Relaxed crystal structures

Mo2S7 (P3m1), relaxed in r2SCAN+rVV10:
{"group": "P3m1", "cell": {"a": 6.42, "c": 10.007}, "sites": [["Mo", "1c", "2/3", "1/3", 0], ["Mo", "3d", 0.1665, 0.8335, 0.0015], ["S", "1a", 0, 0, 0.1552], ["S", "1a", 0, 0, 0.8481], ["S", "3d", 0.5007, 0.4993, 0.1556], ["S", "3d", 0.4993, 0.5007, 0.8466], ["S", "3d", 0.167, 0.833, 0.4567], ["S", "3d", 0.8331, 0.1669, 0.5439]]}

MoS4 (I4/mcm), relaxed in r2SCAN+rVV10:
{"group": "I4/mcm", "cell": {"a": 8.217, "c": 6.337}, "sites": [["Mo", "4b", 0, 0.5, 0.25], ["S", "16k", 0.2327, 0.5545, 0]]}

Mo3S8 (P3m1), relaxed in r2SCAN+rVV10:
{"group": "P3m1", "cell": {"a": 9.519, "c": 9.896}, "sites": [["Mo", "3d", 0.1111, 0.8889, 0], ["Mo", "3d", 0.4442, 0.5558, 0.0007], ["Mo", "3d", 0.7777, 0.2223, -0.0008], ["S", "1a", 0, 0, 0.1563], ["S", "1a", 0, 0, 0.8442], ["S", "1b", "1/3", "2/3", 0.1585], ["S", "1b", "1/3", "2/3", 0.8432], ["S", "1c", "2/3", "1/3", 0.1565], ["S", "1c", "2/3", "1/3", 0.8416], ["S", "6e", 0.3337, 0.0007, 0.1572], ["S", "6e", 0.3336, -0.0008, 0.8428], ["S", "3d", 0.114, 0.886, 0.456], ["S", "3d", 0.886, 0.114, 0.5432]]}

Mo9S26 (Cm), relaxed in r2SCAN+rVV10:
{"group": "Cm", "cell": {"a": 16.492, "b": 9.506, "c": 10.434, "beta": 95.97}, "sites": [["Mo", "2a", 0.1111, 0, 0], ["Mo", "4b", 0.1116, 0.3332, -0.0016], ["Mo", "2a", 0.7778, 0, 0.0003], ["Mo", "4b", 0.2783, 0.1661, 0.0006], ["Mo", "2a", 0.4448, 0, -0.0015], ["Mo", "4b", 0.4445, 0.3334, -0.0013], ["S", "2a", 0.0092, 0, 0.1487], ["S", "4b", 0.0106, 0.3336, 0.1476], ["S", "2a", 0.6763, 0, 0.1493], ["S", "4b", 0.1766, 0.1669, 0.1501], ["S", "2a", 0.3443, 0, 0.1506], ["S", "4b", 0.3435, 0.3331, 0.1497], ["S", "2a", -0.0097, 0, 0.8487], ["S", "4b", -0.0096, 0.3331, 0.8481], ["S", "2a", 0.6574, 0, 0.8485], ["S", "4b", 0.158, 0.1657, 0.8506], ["S", "2a", 0.3236, 0, 0.8495], ["S", "4b", 0.3229, 0.3333, 0.8505], ["S", "2a", 0.1172, 0, 0.4556], ["S", "2a", 0.8204, 0, 0.4626], ["S", "4b", -0.0336, 0.2409, 0.4406], ["S", "4b", 0.0749, 0.178, 0.5391], ["S", "4b", 0.8744, 0.1772, 0.5459]]}
